Relaxed structures from a DFT study of these cases:
- a 2-atom Al cluster on bare InP(110)
- a single Al adatom on bare InP(110)
- a 3-atom Al cluster on bare InP(110)
- a 4-atom Al cluster on bare InP(110)
- a 5-atom Al cluster on bare InP(110)
- a 6-atom Al cluster on bare InP(110)

They can include metastable forms and reference structures, such as a clean host or a free molecule. Learned potentials proposed many of the starting structures, and made any amorphous part.

A slab (AlIn30P30, net moment 1 μB), relaxed in r2SCAN+rVV10 with the first 24 atoms held:
61
Lattice="12.4857 0 0 0 11.7716 0 0 0 27.3" pbc="T T F"
P 2.081 1.657 2.001
P 6.243 1.657 2.001
P 10.405 1.657 2.001
P 2.081 7.543 2.001
P 6.243 7.543 2.001
P 10.405 7.543 2.001
In 0 0.414 2.651
In 4.162 0.414 2.651
In 8.324 0.414 2.651
In 0 6.3 2.651
In 4.162 6.3 2.651
In 8.324 6.3 2.651
In 2.081 2.927 4.232
In 6.243 2.927 4.232
In 10.405 2.927 4.232
In 2.081 8.813 4.232
In 6.243 8.813 4.232
In 10.405 8.813 4.232
P 0 4.406 4.312
P 4.162 4.406 4.312
P 8.324 4.406 4.312
P 0 10.292 4.312
P 4.162 10.292 4.312
P 8.324 10.292 4.312
In 4.161 0.084 6.35
In 8.348 0.015 6.399
In 12.463 0.02 6.396
P 2.05 1.527 6.391
P 6.275 1.518 6.389
P 10.408 1.558 6.429
In 8.34 5.846 6.442
In 4.174 5.871 6.379
In 12.47 5.859 6.416
P 2.076 7.341 6.352
P 6.259 7.349 6.366
P 10.403 7.373 6.391
P 4.19 4.262 8.382
In 2.101 8.894 8.362
In 6.216 8.856 8.418
P 4.163 10.368 8.381
In 10.375 8.785 8.537
P 8.32 10.293 8.482
P 12.46 10.29 8.47
In 2.083 2.827 8.623
In 6.311 2.829 8.617
In 10.378 3.001 8.609
P 0.051 4.452 8.564
P 8.289 4.486 8.589
In 4.185 6.118 9.98
In 8.309 0.403 10.184
In 12.484 0.405 10.162
In 12.411 6.408 10.172
In 4.137 0.049 10.58
P 2.24 7.56 10.634
In 8.392 6.059 10.709
P 6.016 7.642 10.72
P 2.097 1.577 10.831
P 6.199 1.56 10.828
P 10.401 1.647 10.791
P 10.418 7.697 10.857
Al 4.136 9.144 11.138

A slab (AlIn30P30, net moment 1 μB), relaxed in r2SCAN+rVV10 with the first 24 atoms held:
61
Lattice="12.4857 0 0 0 11.7716 0 0 0 27.3" pbc="T T F"
P 2.081 1.657 2.001
P 6.243 1.657 2.001
P 10.405 1.657 2.001
P 2.081 7.543 2.001
P 6.243 7.543 2.001
P 10.405 7.543 2.001
In 0 0.414 2.651
In 4.162 0.414 2.651
In 8.324 0.414 2.651
In 0 6.3 2.651
In 4.162 6.3 2.651
In 8.324 6.3 2.651
In 2.081 2.927 4.232
In 6.243 2.927 4.232
In 10.405 2.927 4.232
In 2.081 8.813 4.232
In 6.243 8.813 4.232
In 10.405 8.813 4.232
P 0 4.406 4.312
P 4.162 4.406 4.312
P 8.324 4.406 4.312
P 0 10.292 4.312
P 4.162 10.292 4.312
P 8.324 10.292 4.312
P 6.25 1.454 6.349
P 2.068 1.461 6.363
P 10.41 1.489 6.392
In 8.35 5.907 6.395
In 12.465 5.904 6.397
In 4.166 5.965 6.354
P 2.054 7.402 6.389
P 6.275 7.411 6.391
P 10.404 7.445 6.429
In 8.344 11.747 6.415
In 12.471 11.731 6.444
In 4.153 11.757 6.379
In 2.105 2.966 8.413
In 6.223 3.006 8.357
P 4.16 4.478 8.391
P 4.135 10.149 8.382
In 10.434 2.903 8.537
P 0.005 4.408 8.48
P 8.348 4.405 8.469
In 2.015 8.716 8.616
In 6.242 8.716 8.62
In 10.431 8.89 8.61
P 8.273 10.343 8.564
P 0.036 10.371 8.589
In 4.136 0.234 9.981
In 8.4 0.529 10.171
In 0.015 6.29 10.182
In 8.324 6.291 10.162
P 6.081 1.678 10.631
In 4.186 5.945 10.599
In 12.428 0.184 10.705
P 2.309 1.761 10.717
P 2.122 7.453 10.829
P 6.23 7.47 10.832
P 10.408 7.532 10.789
P 10.394 1.816 10.856
Al 4.194 3.274 11.106

A slab (AlIn30P30, net moment 1 μB), relaxed in PBEsol with the first 24 atoms held:
61
Lattice="12.4857 0 0 0 11.7716 0 0 0 27.3" pbc="T T F"
P 2.081 1.657 2.001
P 6.243 1.657 2.001
P 10.405 1.657 2.001
P 2.081 7.543 2.001
P 6.243 7.543 2.001
P 10.405 7.543 2.001
In 0 0.414 2.651
In 4.162 0.414 2.651
In 8.324 0.414 2.651
In 0 6.3 2.651
In 4.162 6.3 2.651
In 8.324 6.3 2.651
In 2.081 2.927 4.232
In 6.243 2.927 4.232
In 10.405 2.927 4.232
In 2.081 8.813 4.232
In 6.243 8.813 4.232
In 10.405 8.813 4.232
P 0 4.406 4.312
P 4.162 4.406 4.312
P 8.324 4.406 4.312
P 0 10.292 4.312
P 4.162 10.292 4.312
P 8.324 10.292 4.312
In 4.159 0.091 6.336
P 2.076 7.347 6.348
In 8.345 0.021 6.39
In 12.465 0.027 6.386
P 2.05 1.532 6.387
P 6.272 1.52 6.384
P 10.406 1.554 6.418
In 4.172 5.88 6.372
In 8.339 5.854 6.429
In 12.47 5.87 6.405
P 6.258 7.353 6.363
P 10.401 7.377 6.385
P 4.191 4.267 8.372
In 2.103 8.894 8.362
In 6.208 8.859 8.414
P 4.162 10.377 8.37
P 0.047 4.449 8.538
In 10.382 8.796 8.519
P 8.317 10.291 8.466
P 12.464 10.295 8.455
In 2.082 2.838 8.609
In 6.309 2.835 8.603
In 10.384 2.999 8.589
P 8.295 4.476 8.567
In 4.176 6.143 9.953
In 0.001 0.42 10.126
In 8.313 0.416 10.142
In 12.417 6.424 10.121
In 4.138 0.085 10.539
In 8.373 6.159 10.585
P 2.232 7.568 10.628
P 6.013 7.646 10.717
P 2.093 1.592 10.819
P 6.208 1.572 10.815
P 10.402 1.653 10.771
P 10.437 7.713 10.84
Al 4.123 9.18 11.062

A slab (AlIn30P30, net moment 1 μB), relaxed in rev-vdW-DF2 with the first 24 atoms held:
61
Lattice="12.4857 0 0 0 11.7716 0 0 0 27.3" pbc="T T F"
P 2.081 1.657 2.001
P 6.243 1.657 2.001
P 10.405 1.657 2.001
P 2.081 7.543 2.001
P 6.243 7.543 2.001
P 10.405 7.543 2.001
In 0 0.414 2.651
In 4.162 0.414 2.651
In 8.324 0.414 2.651
In 0 6.3 2.651
In 4.162 6.3 2.651
In 8.324 6.3 2.651
In 2.081 2.927 4.232
In 6.243 2.927 4.232
In 10.405 2.927 4.232
In 2.081 8.813 4.232
In 6.243 8.813 4.232
In 10.405 8.813 4.232
P 0 4.406 4.312
P 4.162 4.406 4.312
P 8.324 4.406 4.312
P 0 10.292 4.312
P 4.162 10.292 4.312
P 8.324 10.292 4.312
In 8.347 0.008 6.429
In 12.463 0.011 6.428
In 4.159 0.073 6.381
P 2.048 1.536 6.421
P 6.273 1.524 6.417
In 4.173 5.87 6.408
In 12.469 5.858 6.445
P 2.075 7.353 6.383
P 6.259 7.361 6.398
P 10.399 7.383 6.423
P 10.407 1.562 6.455
In 8.338 5.837 6.473
P 4.194 4.256 8.427
In 2.109 8.882 8.434
In 6.206 8.847 8.489
P 8.317 10.299 8.544
P 12.461 10.295 8.531
P 4.163 10.391 8.458
P 0.049 4.452 8.611
P 8.29 4.49 8.649
In 10.374 8.771 8.601
In 2.082 2.812 8.686
In 6.318 2.811 8.675
In 10.376 2.984 8.667
In 4.192 6.097 10.078
In -0.001 0.398 10.268
In 8.311 0.398 10.29
In 12.401 6.393 10.272
In 4.137 0.07 10.679
P 2.243 7.557 10.735
In 8.395 6.063 10.81
P 6.02 7.652 10.828
P 2.094 1.616 10.949
P 6.202 1.599 10.944
P 10.402 1.677 10.906
P 10.427 7.741 10.974
Al 4.126 9.156 11.25

A slab (Al2In30P30), relaxed in r2SCAN+rVV10 with the first 24 atoms held:
62
Lattice="12.4857 0 0 0 11.7716 0 0 0 27.3" pbc="T T F"
P 2.081 1.657 2.001
P 6.243 1.657 2.001
P 10.405 1.657 2.001
P 2.081 7.543 2.001
P 6.243 7.543 2.001
P 10.405 7.543 2.001
In 0 0.414 2.651
In 4.162 0.414 2.651
In 8.324 0.414 2.651
In 0 6.3 2.651
In 4.162 6.3 2.651
In 8.324 6.3 2.651
In 2.081 2.927 4.232
In 6.243 2.927 4.232
In 10.405 2.927 4.232
In 2.081 8.813 4.232
In 6.243 8.813 4.232
In 10.405 8.813 4.232
P 0 4.406 4.312
P 4.162 4.406 4.312
P 8.324 4.406 4.312
P 0 10.292 4.312
P 4.162 10.292 4.312
P 8.324 10.292 4.312
P 6.245 7.265 6.276
P 10.462 7.345 6.344
In 4.123 0.045 6.39
In 12.469 0.013 6.411
P 2.039 1.534 6.404
P 6.225 1.518 6.399
P 10.388 1.514 6.408
In 4.13 5.837 6.405
In 0.1 5.89 6.388
In 8.374 5.868 6.376
P 2.123 7.439 6.415
In 8.295 0.008 6.471
In 6.15 8.805 8.243
In 10.327 8.9 8.332
P 8.35 4.385 8.434
P 4.165 10.354 8.44
In 10.498 2.982 8.526
P 4.199 4.315 8.464
P 0.095 4.466 8.495
In 2.055 8.938 8.531
In 6.325 2.803 8.642
P 8.21 10.275 8.586
P 12.421 10.373 8.551
In 2.173 2.796 8.672
In 3.786 6.192 10.034
In 8.18 6.259 10.053
In 12.372 6.409 10.112
In 0.202 0.518 10.263
P 5.966 7.38 10.507
In 4.598 11.722 10.633
P 10.143 7.689 10.682
P 1.936 7.658 10.807
In 8.832 0.58 10.883
P 2.441 1.453 10.851
P 6.504 1.679 10.853
P 10.829 2.102 10.852
Al 8.745 9.752 11.067
Al 6.175 9.542 11.434

A slab (Al2In30P30), relaxed in r2SCAN+rVV10 with the first 24 atoms held:
62
Lattice="12.4857 0 0 0 11.7716 0 0 0 27.3" pbc="T T F"
P 2.081 1.657 2.001
P 6.243 1.657 2.001
P 10.405 1.657 2.001
P 2.081 7.543 2.001
P 6.243 7.543 2.001
P 10.405 7.543 2.001
In 0 0.414 2.651
In 4.162 0.414 2.651
In 8.324 0.414 2.651
In 0 6.3 2.651
In 4.162 6.3 2.651
In 8.324 6.3 2.651
In 2.081 2.927 4.232
In 6.243 2.927 4.232
In 10.405 2.927 4.232
In 2.081 8.813 4.232
In 6.243 8.813 4.232
In 10.405 8.813 4.232
P 0 4.406 4.312
P 4.162 4.406 4.312
P 8.324 4.406 4.312
P 0 10.292 4.312
P 4.162 10.292 4.312
P 8.324 10.292 4.312
P 10.402 1.41 6.321
P 2.099 1.5 6.401
P 6.219 1.5 6.401
In 0.029 5.931 6.374
In 4.162 5.909 6.402
In 8.293 5.931 6.375
P 2.092 7.428 6.412
P 6.23 7.428 6.413
P 10.404 7.387 6.365
In 4.16 11.724 6.437
In 0.048 11.75 6.401
In 8.271 11.75 6.401
In 10.404 2.984 8.282
P 8.342 4.464 8.424
P 12.467 4.462 8.421
In 2.062 2.985 8.515
In 6.262 2.985 8.515
P 4.161 4.431 8.485
In 10.405 8.785 8.501
P 4.162 10.222 8.538
P 0.002 10.289 8.508
P 8.322 10.29 8.509
In 2.047 8.717 8.67
In 6.276 8.717 8.671
In 0.118 0.445 10.113
In 4.161 0.418 10.104
In 8.204 0.444 10.113
In 4.162 6.265 10.252
In 8.416 5.95 10.541
In 12.393 5.946 10.54
P 10.404 1.68 10.605
P 2.121 1.736 10.786
P 6.2 1.735 10.785
P 10.405 7.679 10.763
P 2.006 7.397 10.859
P 6.317 7.397 10.861
Al 10.403 3.992 11.375
Al 10.406 6.244 12.785

A slab (Al2In30P30), relaxed in r2SCAN+rVV10 with the first 24 atoms held:
62
Lattice="12.4857 0 0 0 11.7716 0 0 0 27.3" pbc="T T F"
P 2.081 1.657 2.001
P 6.243 1.657 2.001
P 10.405 1.657 2.001
P 2.081 7.543 2.001
P 6.243 7.543 2.001
P 10.405 7.543 2.001
In 0 0.414 2.651
In 4.162 0.414 2.651
In 8.324 0.414 2.651
In 0 6.3 2.651
In 4.162 6.3 2.651
In 8.324 6.3 2.651
In 2.081 2.927 4.232
In 6.243 2.927 4.232
In 10.405 2.927 4.232
In 2.081 8.813 4.232
In 6.243 8.813 4.232
In 10.405 8.813 4.232
P 0 4.406 4.312
P 4.162 4.406 4.312
P 8.324 4.406 4.312
P 0 10.292 4.312
P 4.162 10.292 4.312
P 8.324 10.292 4.312
P 10.396 7.272 6.281
In 4.145 0.003 6.415
In 12.475 0.03 6.389
P 2.07 1.524 6.427
P 6.234 1.48 6.379
P 10.394 1.502 6.366
In 0.051 5.873 6.396
In 4.199 5.932 6.362
In 8.276 5.86 6.387
P 2.106 7.417 6.41
P 6.257 7.445 6.415
In 8.324 11.762 6.422
In 10.355 8.777 8.286
P 8.367 4.308 8.414
P 4.225 4.417 8.39
P 12.434 10.264 8.394
In 6.294 2.854 8.549
In 2.094 3.006 8.543
P 12.437 4.415 8.497
P 8.352 10.344 8.534
In 10.442 2.762 8.598
In 2.061 8.864 8.559
In 6.255 8.887 8.576
P 4.146 10.389 8.582
In 8.038 6.133 10.055
In 0.019 6.337 10.112
In 4.08 6.254 10.085
In 4.379 0.566 10.21
Al 11.534 11.057 10.435
P 10.185 7.364 10.567
P 10.594 1.45 10.714
In 8.344 0.095 10.757
P 6.135 7.534 10.785
P 2.054 7.583 10.803
P 6.44 1.738 10.851
P 2.712 2.334 10.936
In 1.059 0.583 11.329
Al 9.703 9.575 11.324

A slab (Al2In30P30), relaxed in PBEsol with the first 24 atoms held:
62
Lattice="12.4857 0 0 0 11.7716 0 0 0 27.3" pbc="T T F"
P 2.081 1.657 2.001
P 6.243 1.657 2.001
P 10.405 1.657 2.001
P 2.081 7.543 2.001
P 6.243 7.543 2.001
P 10.405 7.543 2.001
In 0 0.414 2.651
In 4.162 0.414 2.651
In 8.324 0.414 2.651
In 0 6.3 2.651
In 4.162 6.3 2.651
In 8.324 6.3 2.651
In 2.081 2.927 4.232
In 6.243 2.927 4.232
In 10.405 2.927 4.232
In 2.081 8.813 4.232
In 6.243 8.813 4.232
In 10.405 8.813 4.232
P 0 4.406 4.312
P 4.162 4.406 4.312
P 8.324 4.406 4.312
P 0 10.292 4.312
P 4.162 10.292 4.312
P 8.324 10.292 4.312
P 10.405 1.414 6.313
P 2.103 1.509 6.396
P 6.223 1.509 6.396
In 0.032 5.931 6.368
In 4.162 5.912 6.394
In 8.293 5.931 6.368
P 2.094 7.428 6.406
P 6.231 7.428 6.406
P 10.405 7.38 6.352
In 4.162 11.737 6.426
In 0.052 11.759 6.392
In 8.273 11.759 6.392
In 10.405 2.981 8.277
P 8.346 4.47 8.424
P 12.464 4.471 8.424
In 2.06 2.989 8.507
In 6.265 2.989 8.507
P 4.162 4.434 8.476
In 10.405 8.785 8.476
P 4.162 10.226 8.516
P 0.003 10.285 8.487
P 8.321 10.284 8.487
In 2.052 8.724 8.653
In 6.272 8.724 8.652
In 4.162 0.43 10.065
In 0.123 0.453 10.072
In 8.201 0.453 10.072
In 4.161 6.283 10.217
In 8.411 5.988 10.512
In 12.398 5.987 10.513
P 10.405 1.668 10.581
P 10.404 7.696 10.745
P 2.125 1.738 10.768
P 6.2 1.738 10.768
P 2.014 7.419 10.849
P 6.309 7.419 10.849
Al 10.404 4.011 11.279
Al 10.405 6.225 12.754

A slab (Al2In30P30), relaxed in rev-vdW-DF2 with the first 24 atoms held:
62
Lattice="12.4857 0 0 0 11.7716 0 0 0 27.3" pbc="T T F"
P 2.081 1.657 2.001
P 6.243 1.657 2.001
P 10.405 1.657 2.001
P 2.081 7.543 2.001
P 6.243 7.543 2.001
P 10.405 7.543 2.001
In 0 0.414 2.651
In 4.162 0.414 2.651
In 8.324 0.414 2.651
In 0 6.3 2.651
In 4.162 6.3 2.651
In 8.324 6.3 2.651
In 2.081 2.927 4.232
In 6.243 2.927 4.232
In 10.405 2.927 4.232
In 2.081 8.813 4.232
In 6.243 8.813 4.232
In 10.405 8.813 4.232
P 0 4.406 4.312
P 4.162 4.406 4.312
P 8.324 4.406 4.312
P 0 10.292 4.312
P 4.162 10.292 4.312
P 8.324 10.292 4.312
P 10.405 1.423 6.352
P 2.101 1.515 6.432
P 6.223 1.515 6.433
In 0.033 5.917 6.408
In 4.162 5.899 6.433
In 8.292 5.917 6.408
P 2.094 7.435 6.442
P 6.23 7.435 6.442
P 10.405 7.386 6.388
In 0.05 11.746 6.432
In 8.274 11.746 6.433
In 4.162 11.725 6.465
In 10.405 2.974 8.355
P 4.162 4.439 8.549
P 8.345 4.481 8.502
P 12.465 4.481 8.501
In 2.057 2.973 8.584
In 6.268 2.973 8.584
In 10.405 8.746 8.566
P 4.162 10.228 8.586
P -0.001 10.28 8.554
P 8.325 10.279 8.554
In 2.051 8.703 8.73
In 6.273 8.703 8.73
In 0.13 0.417 10.212
In 4.162 0.409 10.204
In 8.194 0.417 10.212
In 4.162 6.259 10.359
In 8.411 5.961 10.65
P 10.405 1.665 10.696
In 12.398 5.96 10.65
P 2.123 1.756 10.899
P 6.202 1.756 10.899
P 10.404 7.724 10.895
P 2.008 7.437 10.978
P 6.315 7.438 10.978
Al 10.404 3.989 11.467
Al 10.405 6.253 12.925

A slab (Al3In30P30, net moment 1 μB), relaxed in r2SCAN+rVV10 with the first 24 atoms held:
63
Lattice="12.4857 0 0 0 11.7716 0 0 0 27.3" pbc="T T F"
P 2.081 1.657 2.001
P 6.243 1.657 2.001
P 10.405 1.657 2.001
P 2.081 7.543 2.001
P 6.243 7.543 2.001
P 10.405 7.543 2.001
In 0 0.414 2.651
In 4.162 0.414 2.651
In 8.324 0.414 2.651
In 0 6.3 2.651
In 4.162 6.3 2.651
In 8.324 6.3 2.651
In 2.081 2.927 4.232
In 6.243 2.927 4.232
In 10.405 2.927 4.232
In 2.081 8.813 4.232
In 6.243 8.813 4.232
In 10.405 8.813 4.232
P 0 4.406 4.312
P 4.162 4.406 4.312
P 8.324 4.406 4.312
P 0 10.292 4.312
P 4.162 10.292 4.312
P 8.324 10.292 4.312
P 6.246 7.319 6.33
In 0.003 0.006 6.404
In 4.158 0.08 6.358
In 8.332 0.08 6.359
P 2.06 1.537 6.405
P 10.431 1.536 6.405
P 6.245 1.552 6.398
In 4.141 5.857 6.397
In 8.351 5.859 6.396
P 2.065 7.352 6.388
P 10.429 7.352 6.386
In 0.004 5.799 6.489
In 6.241 8.943 8.262
P 4.153 10.356 8.397
P 8.332 10.352 8.395
P 4.151 4.321 8.458
P 8.335 4.323 8.455
In 2.091 8.845 8.46
In 10.395 8.844 8.458
P 0.001 10.301 8.512
In 1.977 2.915 8.603
In 10.509 2.917 8.603
In 6.244 2.795 8.665
P 12.484 4.546 8.688
In 4.077 6.229 10.026
In 8.406 6.229 10.024
In 12.483 0.43 10.208
In 4.164 0.142 10.489
In 8.317 0.142 10.485
P 6.243 7.498 10.485
P 2.104 1.615 10.808
P 10.378 1.618 10.811
P 2.26 7.729 10.821
P 10.226 7.728 10.815
P 6.243 1.557 10.856
In -0.001 5.636 11.318
Al 3.931 9.282 11.464
Al 8.552 9.276 11.458
Al 6.241 8.708 12.614

A slab (Al3In30P30, net moment 1 μB), relaxed in r2SCAN+rVV10 with the first 24 atoms held:
63
Lattice="12.4857 0 0 0 11.7716 0 0 0 27.3" pbc="T T F"
P 2.081 1.657 2.001
P 6.243 1.657 2.001
P 10.405 1.657 2.001
P 2.081 7.543 2.001
P 6.243 7.543 2.001
P 10.405 7.543 2.001
In 0 0.414 2.651
In 4.162 0.414 2.651
In 8.324 0.414 2.651
In 0 6.3 2.651
In 4.162 6.3 2.651
In 8.324 6.3 2.651
In 2.081 2.927 4.232
In 6.243 2.927 4.232
In 10.405 2.927 4.232
In 2.081 8.813 4.232
In 6.243 8.813 4.232
In 10.405 8.813 4.232
P 0 4.406 4.312
P 4.162 4.406 4.312
P 8.324 4.406 4.312
P 0 10.292 4.312
P 4.162 10.292 4.312
P 8.324 10.292 4.312
P 6.266 1.4 6.313
In 4.131 6.008 6.319
In 8.358 5.982 6.325
P 2.068 1.438 6.37
P 10.421 1.44 6.355
In 12.48 5.907 6.392
P 6.252 7.421 6.4
P 2.043 7.458 6.421
P 10.434 7.456 6.433
In 4.152 11.73 6.409
In 8.369 11.675 6.486
In 12.477 11.676 6.485
In 6.208 2.996 8.242
P 4.11 4.444 8.311
P 8.36 4.377 8.321
In 2.042 2.926 8.43
P 12.448 4.382 8.448
In 10.417 2.788 8.506
P 4.196 10.182 8.483
In 6.404 8.809 8.563
In 1.947 8.866 8.612
In 10.435 8.926 8.602
P 8.349 10.418 8.684
P 12.474 10.493 8.719
In 4.151 0.34 10.032
In 12.47 6.247 10.144
In 8.447 6.121 10.194
In 4.055 6.126 10.273
P 6.137 1.922 10.647
P 2.41 1.952 10.813
Al 8.179 3.252 10.846
P 6.261 7.367 10.802
P 2.047 7.513 10.801
P 10.418 7.515 10.792
P 10.093 1.966 10.862
Al 4.308 3.396 10.972
In 12.312 0.102 11.305
In 8.397 11.502 11.28
Al 6.298 5.174 11.966

A slab (Al3In30P30, net moment 1 μB), relaxed in r2SCAN+rVV10 with the first 24 atoms held:
63
Lattice="12.4857 0 0 0 11.7716 0 0 0 27.3" pbc="T T F"
P 2.081 1.657 2.001
P 6.243 1.657 2.001
P 10.405 1.657 2.001
P 2.081 7.543 2.001
P 6.243 7.543 2.001
P 10.405 7.543 2.001
In 0 0.414 2.651
In 4.162 0.414 2.651
In 8.324 0.414 2.651
In 0 6.3 2.651
In 4.162 6.3 2.651
In 8.324 6.3 2.651
In 2.081 2.927 4.232
In 6.243 2.927 4.232
In 10.405 2.927 4.232
In 2.081 8.813 4.232
In 6.243 8.813 4.232
In 10.405 8.813 4.232
P 0 4.406 4.312
P 4.162 4.406 4.312
P 8.324 4.406 4.312
P 0 10.292 4.312
P 4.162 10.292 4.312
P 8.324 10.292 4.312
P 2.089 7.338 6.347
P 6.276 7.32 6.326
In 4.16 0.014 6.443
In 8.32 0.016 6.407
In 12.457 0.039 6.388
P 2.073 1.506 6.391
P 6.236 1.517 6.403
P 10.379 1.53 6.401
In 4.173 5.867 6.384
In 8.392 5.853 6.411
In 12.454 5.881 6.393
P 10.409 7.421 6.404
In 2.058 8.892 8.348
In 6.21 8.877 8.304
P 4.125 4.369 8.442
P 12.457 4.361 8.445
P 0.013 10.366 8.447
P 8.357 4.382 8.504
In 10.413 8.917 8.518
P 8.29 10.339 8.52
In 2.057 2.832 8.6
In 6.241 2.912 8.577
P 4.158 10.365 8.629
In 10.454 2.782 8.676
In 4.012 6.233 10.079
In 12.192 6.233 10.058
In 8.303 6.344 10.07
In 8.388 0.454 10.269
P 1.856 7.472 10.595
P 6.067 7.586 10.622
In 0.265 11.724 10.663
P 6.384 1.839 10.838
P 10.292 7.654 10.801
P 10.598 1.451 10.854
P 2.036 1.815 10.858
In 4.211 0.531 10.984
Al 4.604 9.515 11.061
Al 1.909 9.616 11.727
Al 3.799 10.54 13.244

A slab (Al3In30P30, net moment 1 μB), relaxed in PBEsol with the first 24 atoms held:
63
Lattice="12.4857 0 0 0 11.7716 0 0 0 27.3" pbc="T T F"
P 2.081 1.657 2.001
P 6.243 1.657 2.001
P 10.405 1.657 2.001
P 2.081 7.543 2.001
P 6.243 7.543 2.001
P 10.405 7.543 2.001
In 0 0.414 2.651
In 4.162 0.414 2.651
In 8.324 0.414 2.651
In 0 6.3 2.651
In 4.162 6.3 2.651
In 8.324 6.3 2.651
In 2.081 2.927 4.232
In 6.243 2.927 4.232
In 10.405 2.927 4.232
In 2.081 8.813 4.232
In 6.243 8.813 4.232
In 10.405 8.813 4.232
P 0 4.406 4.312
P 4.162 4.406 4.312
P 8.324 4.406 4.312
P 0 10.292 4.312
P 4.162 10.292 4.312
P 8.324 10.292 4.312
P 6.264 1.407 6.315
P 10.415 1.44 6.349
In 4.131 6.016 6.304
In 8.35 5.993 6.311
P 2.062 1.44 6.36
In 12.48 5.913 6.382
P 6.248 7.429 6.394
P 2.043 7.462 6.413
P 10.431 7.453 6.423
In 4.151 11.74 6.4
In 8.363 11.678 6.479
In 12.473 11.681 6.475
In 6.202 2.998 8.253
P 8.357 4.38 8.302
P 4.106 4.452 8.295
In 2.046 2.933 8.412
P 12.448 4.382 8.432
In 10.412 2.803 8.489
P 4.2 10.186 8.466
In 6.403 8.808 8.558
In 1.95 8.875 8.593
In 10.436 8.92 8.581
P 8.354 10.41 8.67
P 12.471 10.488 8.701
In 4.167 0.363 9.994
In 12.473 6.264 10.102
In 4.055 6.144 10.241
In 8.448 6.14 10.156
P 6.141 1.935 10.665
P 2.406 1.948 10.784
P 10.099 1.977 10.847
Al 8.189 3.285 10.81
P 6.265 7.361 10.791
P 2.045 7.525 10.781
P 10.422 7.524 10.77
Al 4.294 3.418 10.931
In 12.347 0.197 11.205
In 8.336 11.592 11.205
Al 6.291 5.151 11.944

A slab (Al3In30P30, net moment 1 μB), relaxed in rev-vdW-DF2 with the first 24 atoms held:
63
Lattice="12.4857 0 0 0 11.7716 0 0 0 27.3" pbc="T T F"
P 2.081 1.657 2.001
P 6.243 1.657 2.001
P 10.405 1.657 2.001
P 2.081 7.543 2.001
P 6.243 7.543 2.001
P 10.405 7.543 2.001
In 0 0.414 2.651
In 4.162 0.414 2.651
In 8.324 0.414 2.651
In 0 6.3 2.651
In 4.162 6.3 2.651
In 8.324 6.3 2.651
In 2.081 2.927 4.232
In 6.243 2.927 4.232
In 10.405 2.927 4.232
In 2.081 8.813 4.232
In 6.243 8.813 4.232
In 10.405 8.813 4.232
P 0 4.406 4.312
P 4.162 4.406 4.312
P 8.324 4.406 4.312
P 0 10.292 4.312
P 4.162 10.292 4.312
P 8.324 10.292 4.312
In 4.128 6 6.347
P 6.265 1.417 6.35
P 10.415 1.445 6.386
P 2.062 1.452 6.401
In 12.475 5.895 6.427
In 8.357 5.971 6.357
P 6.251 7.428 6.425
P 2.038 7.465 6.446
In 4.151 11.733 6.437
P 10.432 7.464 6.46
In 8.36 11.664 6.52
In 12.475 11.67 6.514
In 6.207 2.991 8.327
P 8.368 4.381 8.386
P 4.111 4.462 8.374
In 2.05 2.921 8.498
P 12.44 4.381 8.516
P 4.199 10.174 8.52
In 10.411 2.761 8.58
In 6.409 8.782 8.626
In 1.938 8.86 8.662
In 10.438 8.92 8.654
P 8.345 10.423 8.75
P 12.473 10.512 8.78
In 4.146 0.313 10.129
In 12.471 6.247 10.244
In 8.454 6.126 10.271
In 4.051 6.132 10.355
P 6.135 1.934 10.761
P 2.39 1.942 10.911
P 6.265 7.369 10.924
P 2.047 7.551 10.905
P 10.418 7.551 10.897
P 10.116 1.94 10.967
Al 8.2 3.24 10.986
Al 4.289 3.399 11.131
In 12.362 0.072 11.424
In 8.367 11.468 11.384
Al 6.303 5.172 12.143

A slab (Al3In30P30, net moment 1 μB), relaxed in PBEsol with the first 24 atoms held:
63
Lattice="12.4857 0 0 0 11.7716 0 0 0 27.3" pbc="T T F"
P 2.081 1.657 2.001
P 6.243 1.657 2.001
P 10.405 1.657 2.001
P 2.081 7.543 2.001
P 6.243 7.543 2.001
P 10.405 7.543 2.001
In 0 0.414 2.651
In 4.162 0.414 2.651
In 8.324 0.414 2.651
In 0 6.3 2.651
In 4.162 6.3 2.651
In 8.324 6.3 2.651
In 2.081 2.927 4.232
In 6.243 2.927 4.232
In 10.405 2.927 4.232
In 2.081 8.813 4.232
In 6.243 8.813 4.232
In 10.405 8.813 4.232
P 0 4.406 4.312
P 4.162 4.406 4.312
P 8.324 4.406 4.312
P 0 10.292 4.312
P 4.162 10.292 4.312
P 8.324 10.292 4.312
P 2.09 7.342 6.342
P 6.272 7.335 6.334
In 4.157 0.022 6.422
In 8.314 0.019 6.396
In 12.462 0.047 6.373
P 2.074 1.514 6.389
P 6.234 1.52 6.396
P 10.378 1.523 6.389
In 4.177 5.875 6.379
In 8.382 5.862 6.401
In 12.456 5.888 6.383
P 10.408 7.418 6.393
In 2.062 8.893 8.342
In 6.215 8.877 8.334
P 4.126 4.375 8.438
P 12.453 4.351 8.421
P 0.011 10.361 8.426
P 8.355 4.372 8.477
In 10.415 8.906 8.5
P 8.3 10.336 8.502
In 2.058 2.844 8.594
In 10.44 2.791 8.643
In 6.24 2.916 8.565
P 4.154 10.378 8.606
In 12.197 6.245 10.003
In 8.315 6.356 10.021
In 4.037 6.266 10.054
In 8.379 0.465 10.218
In 0.219 0.011 10.577
P 1.856 7.477 10.572
P 6.09 7.599 10.652
P 10.574 1.483 10.833
P 2.047 1.79 10.837
P 6.357 1.81 10.811
P 10.309 7.658 10.777
In 4.205 0.461 10.852
Al 4.524 9.462 11.031
Al 1.837 9.649 11.647
Al 3.716 10.574 13.191
